Relaxed surfaces of Fe14GaAl (Cmmm)

Miller indices refer to the conventional cell with roughly a = 5.8 Å, b = 8.0 Å, c = 8.0 Å. A slab's termination, or an adsorbate's site, needn't be the most stable one. Unless it was free, the lattice is the bulk crystal's, which may come from another functional.

A (001) slab (2 Al, 28 Fe and 2 Ga atoms, net moment 67.4 μB), relaxed in RPBE with the first 16 atoms held:
32
Lattice="5.0256 0 0 -1.539 4.7842 0 0 0 28.3281" pbc="T T F"
Ga 1.743 2.392 5.663
Al 0 0 5.766
Fe 2.513 0 5.918
Fe -0.769 2.392 5.918
Fe 3.395 1.188 7.826
Fe 0.092 3.596 7.826
Fe 0.881 1.209 7.874
Fe 2.605 3.575 7.874
Fe 0 0 9.867
Fe 2.513 0 9.867
Fe -0.769 2.392 9.867
Fe 1.743 2.392 9.867
Fe 0.873 1.198 11.843
Fe 2.614 3.586 11.843
Fe 3.393 1.19 11.915
Fe 0.094 3.594 11.915
Al 0 0 13.916
Fe 2.513 0 13.915
Fe -0.769 2.392 13.915
Ga 1.743 2.392 13.913
Fe 3.395 1.189 15.91
Fe 0.092 3.596 15.91
Fe 0.875 1.201 15.987
Fe 2.612 3.584 15.987
Fe 0 0 17.973
Fe 2.513 0 17.955
Fe -0.769 2.392 17.955
Fe 1.743 2.392 17.972
Fe 3.384 1.197 19.938
Fe 0.103 3.588 19.938
Fe 0.87 1.193 19.962
Fe 2.617 3.591 19.962

A (001) slab with O added as an adsorbate (6 Al, 84 Fe, 6 Ga and 1 O atoms, net moment 201.1 μB), relaxed in RPBE with the first 48 atoms held:
97
Lattice="-6.5646 4.7842 0 -1.9477 -9.5684 0 0 0 28.3281" pbc="T T F"
Ga -6.769 -2.392 5.663
Ga -1.743 -2.392 5.663
Ga -3.282 2.392 5.663
Al -3.487 -4.784 5.766
Al -5.026 0 5.766
Al 0 0 5.766
Fe -2.717 -7.176 5.918
Fe -6 -4.784 5.918
Fe -0.974 -4.784 5.918
Fe -4.256 -2.392 5.918
Fe -2.513 0 5.918
Fe -5.795 2.392 5.918
Fe -1.856 -5.972 7.826
Fe -5.117 -3.596 7.826
Fe -3.395 -1.188 7.826
Fe -6.656 1.188 7.826
Fe -1.63 1.188 7.826
Fe -4.934 3.596 7.826
Fe -4.368 -5.993 7.874
Fe -7.631 -3.575 7.874
Fe -2.605 -3.575 7.874
Fe -5.907 -1.209 7.874
Fe -0.881 -1.209 7.874
Fe -4.144 1.209 7.874
Fe -2.717 -7.176 9.867
Fe -6 -4.784 9.867
Fe -3.487 -4.784 9.867
Fe -0.974 -4.784 9.867
Fe -6.769 -2.392 9.867
Fe -4.256 -2.392 9.867
Fe -1.743 -2.392 9.867
Fe -5.026 0 9.867
Fe -2.513 0 9.867
Fe 0 0 9.867
Fe -5.795 2.392 9.867
Fe -3.282 2.392 9.867
Fe -4.36 -5.982 11.843
Fe -7.639 -3.586 11.843
Fe -2.614 -3.586 11.843
Fe -5.899 -1.198 11.843
Fe -0.873 -1.198 11.843
Fe -4.153 1.198 11.843
Fe -1.854 -5.974 11.915
Fe -5.12 -3.594 11.915
Fe -3.393 -1.19 11.915
Fe -6.659 1.19 11.915
Fe -1.633 1.19 11.915
Fe -4.932 3.594 11.915
Ga -5.23 -7.174 13.911
Fe -2.717 -7.176 13.919
Al -8.51 -4.784 13.917
Fe -6 -4.784 13.911
Al -3.489 -4.785 13.917
Fe -0.976 -4.787 13.915
Ga -6.769 -2.394 13.911
Fe -4.255 -2.39 13.912
Ga -1.743 -2.392 13.916
Al -5.026 0 13.92
Fe -2.511 0.003 13.915
Fe -5.796 2.39 13.912
Fe -3.576 -8.377 15.913
Fe -1.858 -5.975 15.913
Fe -5.117 -3.596 15.904
Fe -3.393 -1.186 15.906
Fe -6.658 1.186 15.906
Fe -4.934 3.596 15.904
Fe -4.359 -5.989 15.989
Fe -7.64 -3.58 15.989
Fe -2.614 -3.59 15.987
Fe -5.907 -1.206 15.987
Fe -0.872 -1.194 15.987
Fe -4.144 1.206 15.987
Fe -6 -4.784 17.923
Fe -4.254 -2.388 17.941
Fe -5.798 2.388 17.941
Fe -5.229 -7.172 17.983
Fe -2.717 -7.176 17.969
Fe -8.508 -4.782 17.984
Fe -3.491 -4.786 17.984
Fe -0.978 -4.79 17.96
Fe -6.77 -2.397 17.983
Fe -1.743 -2.392 17.958
Fe -5.026 0 17.959
Fe -2.508 0.006 17.96
Fe -5.078 -3.517 19.949
Fe -3.397 -1.216 19.92
Fe -6.654 1.216 19.92
Fe -4.974 3.517 19.949
Fe -3.564 -8.335 19.958
Fe -4.39 -5.952 20.023
Fe -1.871 -6.017 19.958
Fe -7.609 -3.617 20.023
Fe -2.594 -3.591 19.952
Fe -5.902 -1.171 19.952
Fe -0.893 -1.194 19.952
Fe -4.149 1.171 19.952
O -6 -4.784 20.986

A (001) slab with O added as an adsorbate (6 Al, 84 Fe, 6 Ga and 1 O atoms, net moment 201.1 μB), relaxed in RPBE with the first 48 atoms held:
97
Lattice="-6.5646 4.7842 0 -1.9477 -9.5684 0 0 0 28.3281" pbc="T T F"
Ga -6.769 -2.392 5.663
Ga -1.743 -2.392 5.663
Ga -3.282 2.392 5.663
Al -3.487 -4.784 5.766
Al -5.026 0 5.766
Al 0 0 5.766
Fe -2.717 -7.176 5.918
Fe -6 -4.784 5.918
Fe -0.974 -4.784 5.918
Fe -4.256 -2.392 5.918
Fe -2.513 0 5.918
Fe -5.795 2.392 5.918
Fe -1.856 -5.972 7.826
Fe -5.117 -3.596 7.826
Fe -3.395 -1.188 7.826
Fe -6.656 1.188 7.826
Fe -1.63 1.188 7.826
Fe -4.934 3.596 7.826
Fe -4.368 -5.993 7.874
Fe -7.631 -3.575 7.874
Fe -2.605 -3.575 7.874
Fe -5.907 -1.209 7.874
Fe -0.881 -1.209 7.874
Fe -4.144 1.209 7.874
Fe -2.717 -7.176 9.867
Fe -6 -4.784 9.867
Fe -3.487 -4.784 9.867
Fe -0.974 -4.784 9.867
Fe -6.769 -2.392 9.867
Fe -4.256 -2.392 9.867
Fe -1.743 -2.392 9.867
Fe -5.026 0 9.867
Fe -2.513 0 9.867
Fe 0 0 9.867
Fe -5.795 2.392 9.867
Fe -3.282 2.392 9.867
Fe -4.36 -5.982 11.843
Fe -7.639 -3.586 11.843
Fe -2.614 -3.586 11.843
Fe -5.899 -1.198 11.843
Fe -0.873 -1.198 11.843
Fe -4.153 1.198 11.843
Fe -1.854 -5.974 11.915
Fe -5.12 -3.594 11.915
Fe -3.393 -1.19 11.915
Fe -6.659 1.19 11.915
Fe -1.633 1.19 11.915
Fe -4.932 3.594 11.915
Ga -5.228 -7.176 13.915
Fe -2.716 -7.179 13.913
Fe -5.998 -4.784 13.916
Al -3.485 -4.785 13.917
Fe -0.975 -4.784 13.913
Ga -6.768 -2.391 13.91
Fe -4.255 -2.393 13.917
Ga -1.742 -2.393 13.912
Al -5.027 -0.002 13.916
Fe -2.513 -0.002 13.916
Fe -5.792 2.392 13.912
Al -6.564 4.782 13.92
Fe -3.576 -8.378 15.911
Fe -1.856 -5.975 15.909
Fe -5.116 -3.595 15.912
Fe -3.396 -1.19 15.911
Fe -6.654 1.189 15.908
Fe -4.935 3.592 15.911
Fe -4.36 -5.982 15.989
Fe -7.632 -3.58 15.984
Fe -2.614 -3.58 15.988
Fe -5.898 -1.204 15.986
Fe -0.878 -1.205 15.989
Fe -4.151 1.196 15.984
Fe -7.537 -0.001 17.935
Fe -1.949 -9.565 17.962
Fe -2.711 -7.166 17.966
Fe -6.001 -4.781 17.954
Fe -3.488 -4.777 17.978
Fe -6.772 -2.393 17.974
Fe -4.252 -2.395 17.965
Fe -1.751 -2.394 17.977
Fe -5.026 0.003 17.974
Fe -2.516 0.001 17.954
Fe -5.803 2.383 17.966
Fe -3.286 2.392 17.962
Fe -3.592 -8.363 19.935
Fe -4.378 -5.981 19.941
Fe -5.149 -3.576 19.949
Fe -3.401 -1.182 19.948
Fe -0.872 -1.172 19.94
Fe -4.932 3.586 19.934
Fe -1.867 -5.984 19.987
Fe -7.664 -3.596 19.965
Fe -2.661 -3.56 20.021
Fe -5.878 -1.204 19.956
Fe -6.671 1.219 19.987
Fe -4.158 1.215 19.966
O -1.34 -4.517 21.062

A (001) slab (6 Al, 84 Fe and 6 Ga atoms, net moment 201.5 μB), relaxed in RPBE with the first 48 atoms held:
96
Lattice="-6.5646 4.7842 0 -1.9477 -9.5684 0 0 0 28.3281" pbc="T T F"
Ga -6.769 -2.392 5.663
Ga -1.743 -2.392 5.663
Ga -3.282 2.392 5.663
Al -3.487 -4.784 5.766
Al -5.026 0 5.766
Al 0 0 5.766
Fe -2.717 -7.176 5.918
Fe -6 -4.784 5.918
Fe -0.974 -4.784 5.918
Fe -4.256 -2.392 5.918
Fe -2.513 0 5.918
Fe -5.795 2.392 5.918
Fe -1.856 -5.972 7.826
Fe -5.117 -3.596 7.826
Fe -3.395 -1.188 7.826
Fe -6.656 1.188 7.826
Fe -1.63 1.188 7.826
Fe -4.934 3.596 7.826
Fe -4.368 -5.993 7.874
Fe -7.631 -3.575 7.874
Fe -2.605 -3.575 7.874
Fe -5.907 -1.209 7.874
Fe -0.881 -1.209 7.874
Fe -4.144 1.209 7.874
Fe -2.717 -7.176 9.867
Fe -6 -4.784 9.867
Fe -3.487 -4.784 9.867
Fe -0.974 -4.784 9.867
Fe -6.769 -2.392 9.867
Fe -4.256 -2.392 9.867
Fe -1.743 -2.392 9.867
Fe -5.026 0 9.867
Fe -2.513 0 9.867
Fe 0 0 9.867
Fe -5.795 2.392 9.867
Fe -3.282 2.392 9.867
Fe -4.36 -5.982 11.843
Fe -7.639 -3.586 11.843
Fe -2.614 -3.586 11.843
Fe -5.899 -1.198 11.843
Fe -0.873 -1.198 11.843
Fe -4.153 1.198 11.843
Fe -1.854 -5.974 11.915
Fe -5.12 -3.594 11.915
Fe -3.393 -1.19 11.915
Fe -6.659 1.19 11.915
Fe -1.633 1.19 11.915
Fe -4.932 3.594 11.915
Fe -2.718 -7.176 13.916
Fe -6 -4.784 13.916
Al -3.487 -4.784 13.918
Fe -0.975 -4.784 13.916
Ga -6.77 -2.392 13.912
Fe -4.257 -2.392 13.917
Ga -1.744 -2.392 13.912
Al -5.026 0 13.918
Fe -2.514 0 13.916
Al -0.001 0 13.919
Fe -5.796 2.393 13.916
Ga -3.283 2.393 13.913
Fe -1.858 -5.971 15.909
Fe -5.119 -3.594 15.91
Fe -3.398 -1.187 15.91
Fe -6.658 1.19 15.909
Fe -1.633 1.19 15.909
Fe -4.936 3.597 15.909
Fe -4.365 -5.984 15.987
Fe -7.638 -3.58 15.987
Fe -2.613 -3.581 15.988
Fe -5.904 -1.2 15.987
Fe -0.878 -1.201 15.987
Fe -4.152 1.203 15.987
Fe -2.72 -7.174 17.955
Fe -6.003 -4.782 17.956
Fe -3.49 -4.782 17.973
Fe -0.977 -4.782 17.956
Fe -6.772 -2.39 17.972
Fe -4.259 -2.39 17.956
Fe -1.747 -2.39 17.973
Fe -5.028 0.002 17.973
Fe -2.516 0.002 17.956
Fe -0.003 0.002 17.972
Fe -5.798 2.394 17.955
Fe -3.285 2.394 17.972
Fe -3.592 -8.365 19.937
Fe -1.85 -5.982 19.94
Fe -5.132 -3.582 19.938
Fe -3.389 -1.196 19.938
Fe -6.669 1.203 19.94
Fe -4.929 3.587 19.937
Fe -4.362 -5.974 19.963
Fe -7.647 -3.591 19.964
Fe -2.622 -3.589 19.965
Fe -5.899 -1.189 19.963
Fe -0.873 -1.187 19.963
Fe -4.159 1.195 19.964
